Relaxed structures from a DFT study of monolayer ZrSe2 on a polar monolayer of α-In2Se3-type In2S3; 1×1 on 1×1 cells, the polar layer strained to fit

They can include metastable forms, forms that only their symmetry keeps from distorting, and reference structures, such as a clean host or a free molecule. Many lattices were held, and may come from another functional.

A free-standing sheet (2 In and 3 S atoms), relaxed in r2SCAN+rVV10:
5
Lattice="3.2835 -1.8957 0 3.2835 1.8957 0 0 0 21" pbc="T T F"
S 0 0 7.268
In 2.189 0 8.46
S 2.189 0 10.84
In 4.378 0 12.492
S 0 0 13.733

A free-standing sheet (2 In and 3 S atoms), relaxed in rev-vdW-DF2:
5
Lattice="3.2635 -1.8842 0 3.2635 1.8842 0 0 0 21" pbc="T T F"
S 0 0 7.21
In 2.176 0 8.448
S 2.176 0 10.848
In 4.351 0 12.51
S 0 0 13.791

A free-standing sheet (2 In, 3 S, 2 Se and 1 Zr atoms), loosely relaxed in rev-vdW-DF2:
8
Lattice="3.2635 -1.8842 0 3.2635 1.8842 0 0 0 27" pbc="T T F"
S 4.351 0 6.819
In 0 0 8.056
S 0 0 10.46
In 2.176 0 12.118
S 4.351 0 13.406
Se 4.351 0 16.982
Zr 0 0 18.571
Se 2.176 0 20.163

A free-standing sheet (2 In, 3 S, 2 Se and 1 Zr atoms), loosely relaxed in rev-vdW-DF2:
8
Lattice="3.2635 -1.8842 0 3.2635 1.8842 0 0 0 27" pbc="T T F"
S 4.351 0 7.099
In 0 0 8.337
S 0 0 10.74
In 2.176 0 12.398
S 4.351 0 13.686
Se 2.176 0 16.753
Zr 4.351 0 18.346
Se 0 0 19.936

A free-standing sheet (2 In, 3 S, 2 Se and 1 Zr atoms), loosely relaxed in rev-vdW-DF2:
8
Lattice="3.2635 -1.8842 0 3.2635 1.8842 0 0 0 27" pbc="T T F"
S 4.351 0 7.147
In 0 0 8.385
S 0 0 10.786
In 2.176 0 12.446
S 4.351 0 13.731
Se 2.176 0 16.675
Zr 0 0 18.267
Se 4.351 0 19.858

A free-standing sheet (2 In, 3 S, 2 Se and 1 Zr atoms), loosely relaxed in rev-vdW-DF2:
8
Lattice="3.2635 -1.8842 0 3.2635 1.8842 0 0 0 27" pbc="T T F"
S 4.351 0 7.119
In 0 0 8.357
S 0 0 10.759
In 2.176 0 12.418
S 4.351 0 13.704
Se 0 0 16.72
Zr 4.351 0 18.314
Se 2.176 0 19.903

A free-standing sheet (2 In, 3 S, 2 Se and 1 Zr atoms), loosely relaxed in rev-vdW-DF2:
8
Lattice="3.2635 -1.8842 0 3.2635 1.8842 0 0 0 27" pbc="T T F"
S 4.351 0 6.822
In 0 0 8.059
S 0 0 10.463
In 2.176 0 12.121
S 4.351 0 13.409
Se 4.351 0 16.976
Zr 2.176 0 18.566
Se 0 0 20.158

A free-standing sheet (2 In, 3 S, 2 Se and 1 Zr atoms), relaxed in r2SCAN+rVV10:
8
Lattice="3.2835 -1.8957 0 3.2835 1.8957 0 0 0 27" pbc="T T F"
S 4.378 0 7.198
In 0 0 8.39
S 0 0 10.772
In 2.189 0 12.422
S 4.378 0 13.663
Se 0 0 16.693
Zr 2.189 0 18.261
Se 4.378 0 19.83

A free-standing sheet (2 In, 3 S, 2 Se and 1 Zr atoms), loosely relaxed in rev-vdW-DF2:
8
Lattice="3.2635 -1.8842 0 3.2635 1.8842 0 0 0 27" pbc="T T F"
S 2.176 0 7.118
In 0 0 8.399
S 4.351 0 10.062
In 4.351 0 12.462
S 2.176 0 13.704
Se 4.351 0 16.721
Zr 0 0 18.313
Se 2.176 0 19.905

A free-standing sheet (2 In, 3 S, 2 Se and 1 Zr atoms), loosely relaxed in rev-vdW-DF2:
8
Lattice="3.2635 -1.8842 0 3.2635 1.8842 0 0 0 27" pbc="T T F"
S 2.176 0 6.805
In 0 0 8.086
S 4.351 0 9.748
In 4.351 0 12.148
S 2.176 0 13.388
Se 2.176 0 17.007
Zr 4.351 0 18.597
Se 0 0 20.188

A free-standing sheet (2 In, 3 S, 2 Se and 1 Zr atoms), loosely relaxed in rev-vdW-DF2:
8
Lattice="3.2635 -1.8842 0 3.2635 1.8842 0 0 0 27" pbc="T T F"
S 2.176 0 7.099
In 0 0 8.381
S 4.351 0 10.042
In 4.351 0 12.443
S 2.176 0 13.684
Se 0 0 16.752
Zr 2.176 0 18.347
Se 4.351 0 19.937

A free-standing sheet (2 In, 3 S, 2 Se and 1 Zr atoms), loosely relaxed in rev-vdW-DF2:
8
Lattice="3.2635 -1.8842 0 3.2635 1.8842 0 0 0 27" pbc="T T F"
S 2.176 0 6.804
In 0 0 8.085
S 4.351 0 9.747
In 4.351 0 12.147
S 2.176 0 13.387
Se 2.176 0 17.008
Zr 0 0 18.598
Se 4.351 0 20.189

A free-standing sheet (2 In, 3 S, 2 Se and 1 Zr atoms), loosely relaxed in rev-vdW-DF2:
8
Lattice="3.2635 -1.8842 0 3.2635 1.8842 0 0 0 27" pbc="T T F"
S 2.176 0 7.092
In 0 0 8.373
S 4.351 0 10.034
In 4.351 0 12.435
S 2.176 0 13.678
Se 4.351 0 16.765
Zr 2.176 0 18.359
Se 0 0 19.949

A free-standing sheet (2 In, 3 S, 2 Se and 1 Zr atoms), relaxed in r2SCAN+rVV10:
8
Lattice="3.2835 -1.8957 0 3.2835 1.8957 0 0 0 27" pbc="T T F"
S 2.189 0 7.19
In 0 0 8.431
S 4.378 0 10.082
In 4.378 0 12.462
S 2.189 0 13.654
Se 0 0 16.706
Zr 4.378 0 18.275
Se 2.189 0 19.843

A free-standing sheet (2 In, 3 S, 2 Se and 1 Zr atoms), relaxed in rev-vdW-DF2:
8
Lattice="3.2635 -1.8842 0 3.2635 1.8842 0 0 0 27" pbc="T T F"
S 4.351 0 7.155
In 0 0 8.393
S 0 0 10.795
In 2.176 0 12.454
S 4.351 0 13.739
Se 0 0 16.661
Zr 2.176 0 18.253
Se 4.351 0 19.844

A free-standing sheet (2 In, 3 S, 2 Se and 1 Zr atoms), relaxed in rev-vdW-DF2:
8
Lattice="3.2635 -1.8842 0 3.2635 1.8842 0 0 0 27" pbc="T T F"
S 2.176 0 7.14
In 0 0 8.421
S 4.351 0 10.084
In 4.351 0 12.485
S 2.176 0 13.725
Se 0 0 16.685
Zr 4.351 0 18.277
Se 2.176 0 19.869

A free-standing sheet (2 In and 3 S atoms), relaxed in optB86b-vdW:
5
Lattice="3.2589 -1.8815 0 3.2589 1.8815 0 0 0 21" pbc="T T F"
S 0 0 7.21
In 2.173 0 8.45
S 2.173 0 10.847
In 4.345 0 12.509
S 0 0 13.791

A free-standing sheet (2 In, 3 S, 2 Se and 1 Zr atoms), relaxed in optB86b-vdW:
8
Lattice="3.2589 -1.8815 0 3.2589 1.8815 0 0 0 27" pbc="T T F"
S 4.345 0 7.15
In 0 0 8.39
S 0 0 10.79
In 2.173 0 12.448
S 4.345 0 13.735
Se 0 0 16.663
Zr 2.173 0 18.257
Se 4.345 0 19.85

A free-standing sheet (2 In, 3 S, 2 Se and 1 Zr atoms), relaxed in optB86b-vdW:
8
Lattice="3.2589 -1.8815 0 3.2589 1.8815 0 0 0 27" pbc="T T F"
S 2.173 0 7.135
In 0 0 8.417
S 4.345 0 10.079
In 4.345 0 12.478
S 2.173 0 13.719
Se 0 0 16.687
Zr 4.345 0 18.282
Se 2.173 0 19.876
